Relaxed structures from a DFT study of the recoil ejection of Br from the surface of Si(100)-(2×1), with one Br on each dimer atom

They can include metastable forms, forms that only their symmetry keeps from distorting, and reference structures, such as a clean host or a free molecule. Many lattices were held, and may come from another functional. Learned potentials proposed many of the starting structures, and made any amorphous part.

A slab (8 Br, 16 H and 56 Si atoms), relaxed in r2SCAN with the first 32 atoms held:
80
Lattice="10.8715 0 0 0 10.8715 0 0 0 25" pbc="T T F"
H 0.806 0.806 2.004
H 6.24 0.804 2
H 1.912 1.912 2.004
H 7.35 1.914 2
H 3.524 3.524 2.004
H 8.958 3.522 2
H 4.63 4.63 2.004
H 10.067 4.632 2
H 0.804 6.24 2
H 6.242 6.242 2.004
H 1.914 7.35 2
H 7.348 7.348 2.004
H 3.522 8.958 2
H 8.959 8.959 2.004
H 4.632 10.067 2
H 10.066 10.066 2.004
Si 0 0 2.927
Si 5.436 0 2.927
Si 2.718 2.718 2.927
Si 8.154 2.718 2.927
Si 0 5.436 2.927
Si 5.436 5.436 2.927
Si 2.718 8.154 2.927
Si 8.154 8.154 2.927
Si 4.077 1.359 4.286
Si 9.513 1.359 4.286
Si 1.359 4.077 4.286
Si 6.795 4.077 4.286
Si 4.077 6.795 4.286
Si 9.513 6.795 4.286
Si 1.359 9.513 4.286
Si 6.795 9.513 4.286
Si 8.132 0.022 5.642
Si 5.457 2.696 5.642
Si 10.85 2.74 5.643
Si 8.175 5.414 5.642
Si 2.696 5.458 5.642
Si 0.022 8.132 5.642
Si 5.414 8.175 5.643
Si 2.74 10.85 5.642
Si 1.359 1.359 6.922
Si 4.077 4.077 6.921
Si 6.795 6.795 6.922
Si 9.512 9.513 6.921
Si 6.795 1.359 7.077
Si 9.512 4.077 7.077
Si 1.359 6.795 7.077
Si 4.076 9.513 7.077
Si 0 -0.001 8.243
Si 2.718 2.718 8.243
Si 5.436 5.435 8.243
Si 8.154 8.154 8.243
Si 5.436 0 8.474
Si 8.154 2.718 8.475
Si 0 5.436 8.474
Si 2.718 8.154 8.475
Si 9.579 1.294 9.724
Si 4.011 1.425 9.724
Si 1.425 4.012 9.724
Si 6.728 4.142 9.724
Si 4.143 6.729 9.724
Si 9.447 6.86 9.725
Si 6.861 9.447 9.724
Si 1.293 9.578 9.725
Si 2.213 0.504 10.933
Si 0.505 2.214 10.933
Si 4.93 3.223 10.934
Si 3.223 4.932 10.933
Si 7.649 5.94 10.933
Si 5.941 7.649 10.933
Si 10.366 8.659 10.934
Si 8.658 10.368 10.933
Br 8.14 0.014 13.03
Br 5.444 2.709 13.033
Br 10.861 2.728 13.031
Br 2.704 5.45 13.029
Br 8.165 5.423 13.03
Br 0.008 8.145 13.033
Br 5.426 8.164 13.031
Br 2.729 10.86 13.03
